Relaxed structures from a DFT study of Ru(cymene)(tmm) adsorbed on Ru(0001) precovered with 10.1 H per nm²

They can include metastable forms and reference structures, such as a clean host or a free molecule. Learned potentials proposed many of the starting structures, and made any amorphous part.

A slab (C14H36Ru101), relaxed in rev-vdW-DF2 with the first 50 atoms held:
151
Lattice="13.5531 0 0 -6.7765 11.7373 0 0 0 27.5" pbc="T T F"
Ru 0 1.565 6
Ru 2.711 1.565 6
Ru 5.421 1.565 6
Ru 8.132 1.565 6
Ru 10.842 1.565 6
Ru -1.355 3.912 6
Ru 1.355 3.912 6
Ru 4.066 3.912 6
Ru 6.777 3.912 6
Ru 9.487 3.912 6
Ru -2.711 6.26 6
Ru 0 6.26 6
Ru 2.711 6.26 6
Ru 5.421 6.26 6
Ru 8.132 6.26 6
Ru -4.066 8.607 6
Ru -1.355 8.607 6
Ru 1.355 8.607 6
Ru 4.066 8.607 6
Ru 6.776 8.607 6
Ru -5.421 10.955 6
Ru -2.711 10.955 6
Ru 0 10.955 6
Ru 2.711 10.955 6
Ru 5.421 10.955 6
Ru 1.355 0.782 8.138
Ru 4.066 0.782 8.138
Ru 6.777 0.782 8.138
Ru 9.487 0.782 8.138
Ru 12.198 0.782 8.138
Ru 0 3.13 8.138
Ru 2.711 3.13 8.138
Ru 5.421 3.13 8.138
Ru 8.132 3.13 8.138
Ru 10.843 3.13 8.138
Ru -1.355 5.477 8.138
Ru 1.355 5.477 8.138
Ru 4.066 5.477 8.138
Ru 6.777 5.477 8.138
Ru 9.487 5.477 8.138
Ru -2.711 7.825 8.138
Ru 0 7.825 8.138
Ru 2.711 7.825 8.138
Ru 5.421 7.825 8.138
Ru 8.132 7.825 8.138
Ru -4.066 10.172 8.138
Ru -1.355 10.172 8.138
Ru 1.355 10.172 8.138
Ru 4.066 10.172 8.138
Ru 6.777 10.172 8.138
Ru 0.002 1.569 10.275
Ru 2.713 1.567 10.271
Ru 5.423 1.564 10.261
Ru 8.133 1.564 10.265
Ru 10.84 1.564 10.268
Ru -1.353 3.918 10.268
Ru 1.352 3.919 10.268
Ru 4.071 3.914 10.255
Ru 6.778 3.909 10.259
Ru 9.485 3.917 10.258
Ru -2.7 6.254 10.273
Ru 0.001 6.257 10.275
Ru 2.703 6.257 10.26
Ru 5.423 6.257 10.264
Ru 8.138 6.255 10.257
Ru -4.066 8.606 10.26
Ru -1.345 8.601 10.27
Ru 1.354 8.599 10.271
Ru 4.064 8.604 10.27
Ru 6.781 8.604 10.265
Ru -5.417 10.953 10.265
Ru -2.703 10.952 10.257
Ru -0.003 10.953 10.26
Ru 2.707 10.955 10.269
Ru 5.425 10.953 10.265
Ru 0 3.121 12.348
Ru 2.716 3.142 12.348
Ru 4.064 5.501 12.322
Ru 9.489 5.471 12.328
Ru -2.737 7.841 12.32
Ru 2.745 7.811 12.329
Ru -4.058 10.161 12.349
Ru -1.352 10.172 12.327
Ru 1.351 0.777 12.39
Ru 4.067 0.753 12.392
Ru 6.781 0.759 12.391
Ru 9.495 0.775 12.39
Ru 12.198 0.777 12.386
Ru 5.405 3.135 12.382
Ru 8.153 3.141 12.389
Ru 10.838 3.14 12.354
Ru -1.372 5.467 12.374
Ru 1.371 5.482 12.366
Ru 6.778 5.499 12.391
Ru 0.005 7.836 12.37
Ru 5.407 7.817 12.363
Ru 8.145 7.825 12.352
Ru 1.341 10.167 12.355
Ru 4.068 10.152 12.388
Ru 6.782 10.169 12.388
H 0 0 13.44
H 4.076 2.34 13.416
H -1.37 2.387 13.418
H 1.354 2.372 13.408
H 6.776 2.352 13.402
H 9.49 2.366 13.432
H 5.42 4.702 13.412
H 8.144 4.711 13.431
H 6.778 7.029 13.431
H -5.374 9.358 13.429
H 2.686 9.361 13.415
H 5.407 9.371 13.433
H -4.053 11.722 13.432
H -1.355 11.713 13.441
H 1.344 11.725 13.435
H 4.066 11.732 13.433
H -3.282 7.758 14.2
H 2.853 4.204 14.388
C -1.32 5.588 14.749
C 0.03 7.69 14.706
C -1.264 7.038 14.847
C 1.229 6.885 14.877
H 0.102 8.76 14.917
C -0.095 4.837 14.952
H -2.265 5.087 14.972
C 1.215 5.442 14.971
H 2.169 7.418 15.021
C -2.512 7.832 15.04
H -0.192 3.766 15.13
H 3.932 6.265 15.172
H -2.309 8.893 15.226
C 2.463 4.64 15.345
H 1.458 2.743 15.829
C 3.597 5.503 15.895
H -3.107 7.415 15.868
H 4.469 4.867 16.108
C 2.195 3.44 16.253
H 3.13 2.875 16.378
Ru -0.137 6.364 16.579
H 3.299 6.01 16.826
H 1.846 3.761 17.245
C -1.416 7.295 18.086
H -1.373 8.386 18.082
H -2.415 6.859 18.155
C 0.981 7.121 18.288
H 1.097 8.207 18.296
H -1.364 4.647 18.422
C -0.388 5.135 18.363
H 1.88 6.55 18.528
H 0.464 4.506 18.622
C -0.303 6.551 18.6

A slab (C14H36Ru101), relaxed in rev-vdW-DF2 with the first 50 atoms held:
151
Lattice="13.5531 0 0 -6.7765 11.7373 0 0 0 27.5" pbc="T T F"
Ru 0 1.565 6
Ru 2.711 1.565 6
Ru 5.421 1.565 6
Ru 8.132 1.565 6
Ru 10.842 1.565 6
Ru -1.355 3.912 6
Ru 1.355 3.912 6
Ru 4.066 3.912 6
Ru 6.777 3.912 6
Ru 9.487 3.912 6
Ru -2.711 6.26 6
Ru 0 6.26 6
Ru 2.711 6.26 6
Ru 5.421 6.26 6
Ru 8.132 6.26 6
Ru -4.066 8.607 6
Ru -1.355 8.607 6
Ru 1.355 8.607 6
Ru 4.066 8.607 6
Ru 6.776 8.607 6
Ru -5.421 10.955 6
Ru -2.711 10.955 6
Ru 0 10.955 6
Ru 2.711 10.955 6
Ru 5.421 10.955 6
Ru 1.355 0.782 8.138
Ru 4.066 0.782 8.138
Ru 6.777 0.782 8.138
Ru 9.487 0.782 8.138
Ru 12.198 0.782 8.138
Ru 0 3.13 8.138
Ru 2.711 3.13 8.138
Ru 5.421 3.13 8.138
Ru 8.132 3.13 8.138
Ru 10.843 3.13 8.138
Ru -1.355 5.477 8.138
Ru 1.355 5.477 8.138
Ru 4.066 5.477 8.138
Ru 6.777 5.477 8.138
Ru 9.487 5.477 8.138
Ru -2.711 7.825 8.138
Ru 0 7.825 8.138
Ru 2.711 7.825 8.138
Ru 5.421 7.825 8.138
Ru 8.132 7.825 8.138
Ru -4.066 10.172 8.138
Ru -1.355 10.172 8.138
Ru 1.355 10.172 8.138
Ru 4.066 10.172 8.138
Ru 6.777 10.172 8.138
Ru -1.354 3.914 10.248
Ru -0.005 1.559 10.277
Ru 2.707 1.56 10.274
Ru 5.42 1.566 10.265
Ru 8.139 1.56 10.273
Ru 10.85 1.558 10.265
Ru 1.35 3.916 10.271
Ru 4.065 3.915 10.26
Ru 6.777 3.916 10.259
Ru 9.494 3.912 10.263
Ru -2.711 6.262 10.26
Ru 0.004 6.259 10.254
Ru 2.714 6.261 10.264
Ru 5.424 6.261 10.253
Ru 8.131 6.255 10.255
Ru -4.065 8.604 10.263
Ru -1.354 8.605 10.267
Ru 1.36 8.604 10.25
Ru 4.061 8.616 10.277
Ru 6.776 8.621 10.277
Ru -5.429 10.953 10.276
Ru -2.704 10.954 10.261
Ru 0.004 10.95 10.267
Ru 2.722 10.952 10.263
Ru 5.42 10.954 10.274
Ru 9.476 0.793 12.344
Ru 10.855 3.128 12.344
Ru 4.083 5.485 12.331
Ru 6.748 5.485 12.335
Ru 2.691 7.814 12.315
Ru 5.417 7.788 12.311
Ru 8.124 7.801 12.348
Ru 1.36 0.796 12.354
Ru 4.069 0.784 12.388
Ru 6.773 0.78 12.384
Ru 12.2 0.789 12.39
Ru -0.01 3.12 12.351
Ru 2.735 3.143 12.387
Ru 8.105 3.144 12.388
Ru 5.422 3.153 12.359
Ru -1.337 5.472 12.38
Ru 1.378 5.517 12.369
Ru 9.469 5.492 12.39
Ru -2.705 7.827 12.388
Ru 0.039 7.822 12.364
Ru 1.362 10.146 12.352
Ru -4.057 10.176 12.382
Ru -1.354 10.172 12.39
Ru 4.055 10.155 12.382
Ru 6.766 10.168 12.396
H 5.423 0.002 13.438
H 1.331 2.351 13.414
H 4.067 2.373 13.434
H 6.779 2.374 13.433
H 9.491 2.362 13.392
H -2.698 4.704 13.403
H -0.009 4.722 13.414
H 2.737 4.741 13.426
H 8.104 4.707 13.426
H -1.329 7.027 13.411
H 9.467 7.026 13.436
H -5.361 9.333 13.355
H -2.706 9.391 13.437
H 0.052 9.363 13.433
H -4.089 11.714 13.432
H 1.366 11.704 13.404
H 5.336 7.507 14.239
C 4.068 10.258 14.752
C 4.108 11.713 14.812
H 9.936 0.511 14.895
C 12.115 0.737 14.874
H -0.552 2.716 14.935
H 11.225 2.714 14.938
H 3.101 9.79 14.938
C 5.288 9.515 15.05
C 6.538 10.239 14.967
C 6.538 11.681 15.005
H 0.711 0.456 15.174
H 3.095 7.708 15.153
H 7.462 9.738 15.238
C 12.114 2.187 15.317
C 5.264 8.02 15.263
H 7.416 7.655 15.449
C 3.945 7.49 15.822
H 4 6.396 15.912
C 6.482 7.466 16
H 6.383 6.375 16.093
H 12.115 2.275 16.415
Ru 5.179 11.019 16.633
H 3.735 7.919 16.812
H 6.566 7.899 17.008
C 10.649 0.16 18.139
H 10.63 1.253 18.111
H 2.898 11.412 18.222
C 13.058 0.116 18.302
H -0.434 1.207 18.279
C 5.031 9.805 18.455
H -6.337 11.335 18.527
H 4.089 9.264 18.565
H 5.93 9.24 18.707
C 5.035 11.229 18.654

A slab (C14H36Ru101), relaxed in rev-vdW-DF2 with the first 50 atoms held:
151
Lattice="13.5531 0 0 -6.7765 11.7373 0 0 0 27.5" pbc="T T F"
Ru 0 1.565 6
Ru 2.711 1.565 6
Ru 5.421 1.565 6
Ru 8.132 1.565 6
Ru 10.842 1.565 6
Ru -1.355 3.912 6
Ru 1.355 3.912 6
Ru 4.066 3.912 6
Ru 6.777 3.912 6
Ru 9.487 3.912 6
Ru -2.711 6.26 6
Ru 0 6.26 6
Ru 2.711 6.26 6
Ru 5.421 6.26 6
Ru 8.132 6.26 6
Ru -4.066 8.607 6
Ru -1.355 8.607 6
Ru 1.355 8.607 6
Ru 4.066 8.607 6
Ru 6.776 8.607 6
Ru -5.421 10.955 6
Ru -2.711 10.955 6
Ru 0 10.955 6
Ru 2.711 10.955 6
Ru 5.421 10.955 6
Ru 1.355 0.782 8.138
Ru 4.066 0.782 8.138
Ru 6.777 0.782 8.138
Ru 9.487 0.782 8.138
Ru 12.198 0.782 8.138
Ru 0 3.13 8.138
Ru 2.711 3.13 8.138
Ru 5.421 3.13 8.138
Ru 8.132 3.13 8.138
Ru 10.843 3.13 8.138
Ru -1.355 5.477 8.138
Ru 1.355 5.477 8.138
Ru 4.066 5.477 8.138
Ru 6.777 5.477 8.138
Ru 9.487 5.477 8.138
Ru -2.711 7.825 8.138
Ru 0 7.825 8.138
Ru 2.711 7.825 8.138
Ru 5.421 7.825 8.138
Ru 8.132 7.825 8.138
Ru -4.066 10.172 8.138
Ru -1.355 10.172 8.138
Ru 1.355 10.172 8.138
Ru 4.066 10.172 8.138
Ru 6.777 10.172 8.138
Ru 9.485 3.913 10.241
Ru 0.002 1.571 10.274
Ru 2.713 1.567 10.271
Ru 5.422 1.565 10.26
Ru 8.131 1.563 10.256
Ru 10.842 1.567 10.266
Ru -1.361 3.92 10.272
Ru 1.349 3.921 10.27
Ru 4.071 3.914 10.255
Ru 6.781 3.909 10.262
Ru -2.699 6.258 10.279
Ru 0.002 6.258 10.279
Ru 2.703 6.258 10.261
Ru 5.426 6.256 10.266
Ru 8.138 6.254 10.265
Ru -4.064 8.604 10.264
Ru -1.34 8.602 10.264
Ru 1.353 8.6 10.274
Ru 4.063 8.606 10.269
Ru 6.777 8.61 10.258
Ru -5.42 10.953 10.262
Ru -2.704 10.953 10.257
Ru -0.004 10.952 10.259
Ru 2.706 10.957 10.271
Ru 5.425 10.953 10.264
Ru -0.005 3.127 12.348
Ru 2.715 3.143 12.346
Ru 10.813 3.135 12.336
Ru 4.067 5.502 12.321
Ru 2.748 7.814 12.329
Ru -2.716 7.852 12.323
Ru -1.352 10.171 12.325
Ru 1.351 0.779 12.39
Ru 4.069 0.753 12.391
Ru 6.8 0.774 12.389
Ru 9.495 0.806 12.364
Ru 12.18 0.788 12.389
Ru 5.405 3.135 12.383
Ru 8.172 3.125 12.361
Ru 9.5 5.442 12.356
Ru -1.358 5.476 12.39
Ru 1.371 5.484 12.371
Ru 6.758 5.487 12.391
Ru 0.009 7.84 12.38
Ru 5.409 7.816 12.361
Ru 8.142 7.834 12.38
Ru -4.058 10.172 12.352
Ru 1.344 10.165 12.357
Ru 4.067 10.151 12.386
Ru 6.782 10.175 12.389
H 8.121 0.012 13.431
H 10.839 0.016 13.427
H 13.547 0.005 13.432
H 4.085 2.332 13.415
H 6.794 2.346 13.4
H 1.341 2.36 13.401
H 12.153 2.375 13.413
H 5.419 4.691 13.421
H 8.169 4.669 13.424
H 6.761 7.037 13.427
H 9.454 6.983 13.376
H -5.385 9.371 13.434
H 2.689 9.367 13.42
H 5.409 9.376 13.43
H -4.05 11.723 13.436
H -1.344 11.715 13.428
H 2.786 4.058 14.347
H -2.681 8.584 14.34
C -1.306 5.698 14.795
C 0.169 7.703 14.774
C -0.125 4.861 14.925
C 1.32 6.826 14.895
H -2.277 5.245 15.005
C 1.223 5.385 14.953
C -1.154 7.135 14.969
H 2.293 7.3 15.026
H 0.321 8.763 14.988
H -0.286 3.793 15.073
H 3.982 6.051 15.126
C -2.321 8.025 15.245
C 2.426 4.509 15.31
H -3.175 7.466 15.648
H 1.295 2.69 15.822
C 3.615 5.303 15.849
H -2.031 8.824 15.944
H 4.452 4.617 16.045
C 2.108 3.318 16.213
H 3.001 2.679 16.28
Ru -0.044 6.32 16.618
H 3.357 5.819 16.787
H 1.841 3.648 17.226
H -2.28 6.873 18.23
C -1.257 7.252 18.179
H -1.148 8.338 18.225
C 1.127 6.941 18.349
H -1.354 4.598 18.396
C -0.352 5.029 18.352
H 1.3 8.017 18.408
H 0.463 4.341 18.574
H 1.996 6.312 18.555
C -0.183 6.426 18.648

A slab (C14H36Ru101), relaxed in rev-vdW-DF2 with the first 50 atoms held:
151
Lattice="13.5531 0 0 -6.7765 11.7373 0 0 0 27.5" pbc="T T F"
Ru 0 1.565 6
Ru 2.711 1.565 6
Ru 5.421 1.565 6
Ru 8.132 1.565 6
Ru 10.842 1.565 6
Ru -1.355 3.912 6
Ru 1.355 3.912 6
Ru 4.066 3.912 6
Ru 6.777 3.912 6
Ru 9.487 3.912 6
Ru -2.711 6.26 6
Ru 0 6.26 6
Ru 2.711 6.26 6
Ru 5.421 6.26 6
Ru 8.132 6.26 6
Ru -4.066 8.607 6
Ru -1.355 8.607 6
Ru 1.355 8.607 6
Ru 4.066 8.607 6
Ru 6.776 8.607 6
Ru -5.421 10.955 6
Ru -2.711 10.955 6
Ru 0 10.955 6
Ru 2.711 10.955 6
Ru 5.421 10.955 6
Ru 1.355 0.782 8.138
Ru 4.066 0.782 8.138
Ru 6.777 0.782 8.138
Ru 9.487 0.782 8.138
Ru 12.198 0.782 8.138
Ru 0 3.13 8.138
Ru 2.711 3.13 8.138
Ru 5.421 3.13 8.138
Ru 8.132 3.13 8.138
Ru 10.843 3.13 8.138
Ru -1.355 5.477 8.138
Ru 1.355 5.477 8.138
Ru 4.066 5.477 8.138
Ru 6.777 5.477 8.138
Ru 9.487 5.477 8.138
Ru -2.711 7.825 8.138
Ru 0 7.825 8.138
Ru 2.711 7.825 8.138
Ru 5.421 7.825 8.138
Ru 8.132 7.825 8.138
Ru -4.066 10.172 8.138
Ru -1.355 10.172 8.138
Ru 1.355 10.172 8.138
Ru 4.066 10.172 8.138
Ru 6.777 10.172 8.138
Ru 2.706 6.258 10.25
Ru 0 1.564 10.272
Ru 2.711 1.566 10.274
Ru 5.424 1.563 10.264
Ru 8.135 1.563 10.269
Ru 10.843 1.566 10.264
Ru -1.353 3.916 10.256
Ru 1.356 3.917 10.267
Ru 4.069 3.914 10.26
Ru 6.779 3.909 10.261
Ru 9.481 3.913 10.255
Ru -2.702 6.261 10.26
Ru 0.002 6.262 10.277
Ru 5.422 6.258 10.267
Ru 8.134 6.256 10.255
Ru -4.065 8.605 10.253
Ru -1.344 8.6 10.272
Ru 1.354 8.6 10.268
Ru 4.064 8.607 10.275
Ru 6.781 8.606 10.268
Ru -5.418 10.957 10.266
Ru -2.702 10.954 10.26
Ru -0.002 10.953 10.26
Ru 2.707 10.953 10.265
Ru 5.426 10.954 10.264
Ru -1.351 5.463 12.348
Ru 1.351 5.476 12.33
Ru 4.048 5.503 12.332
Ru -2.72 7.841 12.337
Ru 2.742 7.799 12.33
Ru -1.359 10.154 12.331
Ru 1.351 0.784 12.394
Ru 4.066 0.753 12.395
Ru 6.78 0.764 12.396
Ru 9.521 0.765 12.369
Ru 12.177 0.772 12.367
Ru 5.404 3.136 12.386
Ru 8.152 3.142 12.389
Ru 10.852 3.123 12.355
Ru -0.001 3.158 12.355
Ru 2.704 3.156 12.362
Ru 6.779 5.499 12.39
Ru 9.499 5.48 12.359
Ru 0.004 7.824 12.388
Ru 5.406 7.816 12.367
Ru 8.15 7.831 12.355
Ru -4.05 10.147 12.351
Ru 1.361 10.175 12.355
Ru 4.068 10.181 12.364
Ru 6.767 10.18 12.395
H -1.373 2.401 13.426
H 1.342 2.392 13.418
H 4.067 2.353 13.416
H 6.778 2.35 13.408
H 9.51 2.358 13.422
H 5.408 4.706 13.408
H 8.146 4.708 13.436
H -2.723 6.243 13.395
H 6.78 7.03 13.429
H -5.378 9.363 13.428
H 2.688 9.38 13.405
H 5.405 9.396 13.429
H -4.054 11.718 13.427
H -1.351 11.713 13.436
H 1.358 11.716 13.428
H 6.758 11.733 13.437
H 2.708 4.3 14.567
H -2.85 8.271 14.667
H 2.365 7.374 14.923
C 0.224 7.808 14.925
H 0.406 8.885 14.853
C 1.375 6.937 15.081
C -1.049 7.357 15.442
C 1.258 5.56 15.461
H 4.005 6.22 15.478
C 2.467 4.647 15.604
C -2.205 8.294 15.574
C -1.203 5.967 15.734
H -1.871 9.334 15.7
C -0.065 5.124 15.803
H 1.424 2.75 15.959
H -2.175 5.584 16.049
H 4.571 4.668 16.107
C 3.719 5.365 16.111
H -0.211 4.107 16.164
C 2.191 3.387 16.423
H -2.844 8.009 16.422
H 3.111 2.787 16.487
Ru 0.371 6.926 17.036
H 3.57 5.731 17.139
H 1.87 3.636 17.447
H 1.905 9.053 18.059
C 1.834 7.987 18.284
H 2.784 7.469 18.417
H -0.561 9.205 18.397
C -0.56 8.134 18.61
C 0.585 6.058 19.023
C 0.672 7.495 18.972
H -1.498 7.724 18.991
H 1.502 5.481 19.161
H -0.326 5.598 19.409

A slab (C14H36Ru101), relaxed in rev-vdW-DF2 with the first 50 atoms held:
151
Lattice="13.5531 0 0 -6.7765 11.7373 0 0 0 27.5" pbc="T T F"
Ru 0 1.565 6
Ru 2.711 1.565 6
Ru 5.421 1.565 6
Ru 8.132 1.565 6
Ru 10.842 1.565 6
Ru -1.355 3.912 6
Ru 1.355 3.912 6
Ru 4.066 3.912 6
Ru 6.777 3.912 6
Ru 9.487 3.912 6
Ru -2.711 6.26 6
Ru 0 6.26 6
Ru 2.711 6.26 6
Ru 5.421 6.26 6
Ru 8.132 6.26 6
Ru -4.066 8.607 6
Ru -1.355 8.607 6
Ru 1.355 8.607 6
Ru 4.066 8.607 6
Ru 6.776 8.607 6
Ru -5.421 10.955 6
Ru -2.711 10.955 6
Ru 0 10.955 6
Ru 2.711 10.955 6
Ru 5.421 10.955 6
Ru 1.355 0.782 8.138
Ru 4.066 0.782 8.138
Ru 6.777 0.782 8.138
Ru 9.487 0.782 8.138
Ru 12.198 0.782 8.138
Ru 0 3.13 8.138
Ru 2.711 3.13 8.138
Ru 5.421 3.13 8.138
Ru 8.132 3.13 8.138
Ru 10.843 3.13 8.138
Ru -1.355 5.477 8.138
Ru 1.355 5.477 8.138
Ru 4.066 5.477 8.138
Ru 6.777 5.477 8.138
Ru 9.487 5.477 8.138
Ru -2.711 7.825 8.138
Ru 0 7.825 8.138
Ru 2.711 7.825 8.138
Ru 5.421 7.825 8.138
Ru 8.132 7.825 8.138
Ru -4.066 10.172 8.138
Ru -1.355 10.172 8.138
Ru 1.355 10.172 8.138
Ru 4.066 10.172 8.138
Ru 6.777 10.172 8.138
Ru -0.005 1.568 10.256
Ru 2.71 1.561 10.258
Ru 5.423 1.563 10.26
Ru 8.137 1.57 10.266
Ru 10.845 1.557 10.27
Ru -1.35 3.911 10.264
Ru 1.364 3.91 10.255
Ru 4.066 3.916 10.27
Ru 6.772 3.915 10.279
Ru 9.488 3.911 10.259
Ru -2.71 6.255 10.273
Ru -0.001 6.261 10.26
Ru 2.708 6.258 10.26
Ru 5.424 6.253 10.266
Ru 8.13 6.259 10.261
Ru -4.066 8.607 10.267
Ru -1.352 8.61 10.261
Ru 1.361 8.608 10.269
Ru 4.073 8.603 10.262
Ru 6.768 8.605 10.26
Ru 0.001 10.949 10.26
Ru -5.418 10.958 10.256
Ru -2.711 10.957 10.271
Ru 2.714 10.954 10.259
Ru 5.428 10.954 10.261
Ru 1.34 0.785 12.338
Ru 0.022 3.129 12.339
Ru 2.706 3.103 12.345
Ru 9.484 5.473 12.35
Ru 5.426 7.823 12.336
Ru 8.124 7.851 12.328
Ru 6.81 10.161 12.346
Ru 4.051 0.824 12.368
Ru 6.79 0.776 12.364
Ru 9.46 0.768 12.368
Ru 12.241 0.78 12.367
Ru 5.402 3.113 12.364
Ru 8.137 3.117 12.359
Ru 10.853 3.147 12.396
Ru -1.334 5.468 12.364
Ru 1.351 5.455 12.362
Ru 4.057 5.488 12.362
Ru 6.803 5.489 12.417
Ru -2.722 7.834 12.389
Ru 0.008 7.803 12.393
Ru 2.736 7.808 12.362
Ru -4.093 10.174 12.364
Ru -1.337 10.183 12.391
Ru 1.359 10.2 12.366
Ru 4.068 10.171 12.391
H 2.665 0.026 13.421
H 5.43 0.011 13.416
H -1.315 2.344 13.424
H 6.771 2.35 13.42
H 9.487 2.354 13.422
H 2.681 4.671 13.418
H 5.366 4.666 13.37
H 10.845 4.673 13.435
H -1.339 7.038 13.428
H 1.362 7.018 13.421
H 9.476 7.053 13.409
H -2.724 9.395 13.417
H 0.006 9.403 13.421
H 2.734 9.399 13.421
H 5.43 9.389 13.406
H 4.079 11.718 13.41
H 7.274 6.416 14.172
H 5.109 7.319 14.874
H 7.967 4.841 15.013
C 7.198 5.61 14.954
H 6.899 10.278 15.028
H -4.605 9.116 15.103
C 5.283 6.82 15.836
H 0.27 0.854 15.894
C 6.077 5.627 15.861
H 4.85 11.293 15.881
H 1.813 -0.001 16.128
H -3.289 7.238 16.087
C -4.854 8.754 16.105
C 6.822 10.44 16.125
H 4.829 9.558 16.276
C 0.757 0.028 16.436
C 5.339 10.51 16.481
H 4.482 6.937 16.57
Ru 7.32 7.058 16.633
C -4.1 7.682 16.671
C 7.574 9.296 16.771
C 6.392 5.123 17.164
H 7.104 4.3 17.254
H 0.718 0.251 17.514
H 5.188 10.768 17.542
H -3.118 5.44 17.777
H 5.637 5.194 17.95
C 9.137 7.151 17.944
C 7.233 8.758 18.056
C 9.936 6.036 18.553
C 7.994 7.702 18.616
H 6.351 9.12 18.585
H 9.297 5.367 19.146
H -2.839 6.438 19.222
H 7.679 7.266 19.566

A slab (C14H36Ru101), relaxed in rev-vdW-DF2 with the first 50 atoms held:
151
Lattice="13.5531 0 0 -6.7765 11.7373 0 0 0 27.5" pbc="T T F"
Ru 0 1.565 6
Ru 2.711 1.565 6
Ru 5.421 1.565 6
Ru 8.132 1.565 6
Ru 10.842 1.565 6
Ru -1.355 3.912 6
Ru 1.355 3.912 6
Ru 4.066 3.912 6
Ru 6.776 3.912 6
Ru 9.487 3.912 6
Ru -2.711 6.26 6
Ru 0 6.26 6
Ru 2.711 6.26 6
Ru 5.421 6.26 6
Ru 8.132 6.26 6
Ru -4.066 8.607 6
Ru -1.355 8.607 6
Ru 1.355 8.607 6
Ru 4.066 8.607 6
Ru 6.776 8.607 6
Ru -5.421 10.955 6
Ru -2.711 10.955 6
Ru 0 10.955 6
Ru 2.711 10.955 6
Ru 5.421 10.955 6
Ru 1.355 0.782 8.138
Ru 4.066 0.782 8.138
Ru 6.776 0.782 8.138
Ru 9.487 0.782 8.138
Ru 12.198 0.782 8.138
Ru 0 3.13 8.138
Ru 2.711 3.13 8.138
Ru 5.421 3.13 8.138
Ru 8.132 3.13 8.138
Ru 10.842 3.13 8.138
Ru -1.355 5.477 8.138
Ru 1.355 5.477 8.138
Ru 4.066 5.477 8.138
Ru 6.776 5.477 8.138
Ru 9.487 5.477 8.138
Ru -2.711 7.825 8.138
Ru 0 7.825 8.138
Ru 2.711 7.825 8.138
Ru 5.421 7.825 8.138
Ru 8.132 7.825 8.138
Ru -4.066 10.172 8.138
Ru -1.355 10.172 8.138
Ru 1.355 10.172 8.138
Ru 4.066 10.172 8.138
Ru 6.776 10.172 8.138
Ru -0.005 1.568 10.256
Ru 2.71 1.56 10.258
Ru 5.422 1.563 10.261
Ru 8.137 1.569 10.267
Ru 10.846 1.556 10.27
Ru -1.35 3.911 10.264
Ru 1.364 3.91 10.255
Ru 4.066 3.916 10.27
Ru 6.771 3.916 10.28
Ru 9.488 3.91 10.258
Ru -2.709 6.255 10.274
Ru -0.001 6.26 10.26
Ru 2.708 6.258 10.26
Ru 5.424 6.253 10.265
Ru 8.128 6.258 10.261
Ru -4.066 8.607 10.267
Ru -1.351 8.61 10.26
Ru 1.361 8.608 10.269
Ru 4.073 8.603 10.263
Ru 6.768 8.604 10.259
Ru 0.001 10.948 10.259
Ru -5.418 10.958 10.256
Ru -2.711 10.957 10.271
Ru 2.715 10.954 10.26
Ru 5.428 10.954 10.261
Ru 1.34 0.785 12.338
Ru 0.022 3.128 12.34
Ru 2.707 3.102 12.345
Ru 9.488 5.474 12.346
Ru 5.427 7.823 12.335
Ru 8.126 7.853 12.327
Ru 6.81 10.16 12.345
Ru 4.051 0.824 12.368
Ru 6.791 0.775 12.363
Ru 9.46 0.768 12.368
Ru 12.241 0.779 12.368
Ru 5.399 3.107 12.363
Ru 8.138 3.114 12.358
Ru 10.854 3.146 12.396
Ru -1.334 5.468 12.364
Ru 1.352 5.455 12.362
Ru 4.053 5.489 12.361
Ru 6.806 5.489 12.434
Ru -2.72 7.835 12.388
Ru 0.009 7.803 12.393
Ru 2.737 7.808 12.362
Ru -4.093 10.173 12.365
Ru -1.336 10.183 12.391
Ru 1.359 10.199 12.366
Ru 4.068 10.17 12.392
H 2.664 0.025 13.422
H 5.43 0.01 13.416
H -1.315 2.344 13.424
H 6.771 2.347 13.42
H 9.487 2.354 13.423
H 2.682 4.67 13.418
H 5.369 4.668 13.355
H 10.846 4.673 13.435
H -1.338 7.038 13.428
H 1.362 7.018 13.421
H -4.073 7.057 13.406
H -2.724 9.396 13.417
H 0.006 9.403 13.421
H 2.733 9.398 13.422
H 5.429 9.384 13.406
H 4.08 11.718 13.41
H 7.314 6.485 14.183
C 7.214 5.566 14.832
H 8.043 4.862 14.912
H 5.077 7.219 14.896
H 6.912 10.214 15.016
H -4.574 9.069 15.127
C 6.134 5.532 15.791
C 5.298 6.696 15.834
H 4.838 11.196 15.841
H 0.239 0.783 15.913
H -3.246 7.21 16.13
C -4.842 8.696 16.12
C 6.814 10.364 16.113
H 4.828 9.46 16.227
H -4.986 11.68 16.151
C 5.325 10.416 16.445
C -6.045 11.693 16.449
H 4.517 6.757 16.596
Ru 7.343 6.976 16.591
C -4.081 7.633 16.696
C 7.564 9.22 16.761
H 7.247 4.186 17.095
C 6.503 4.985 17.061
H 0.679 0.163 17.53
H 5.154 10.667 17.505
H -3.096 5.393 17.797
H 5.77 4.995 17.87
C 9.125 7.079 17.95
C 7.188 8.649 18.023
H 6.283 8.984 18.526
C 9.924 5.969 18.566
C 7.951 7.599 18.595
H 9.279 5.281 19.13
H -2.879 6.375 19.265
H 7.614 7.145 19.529
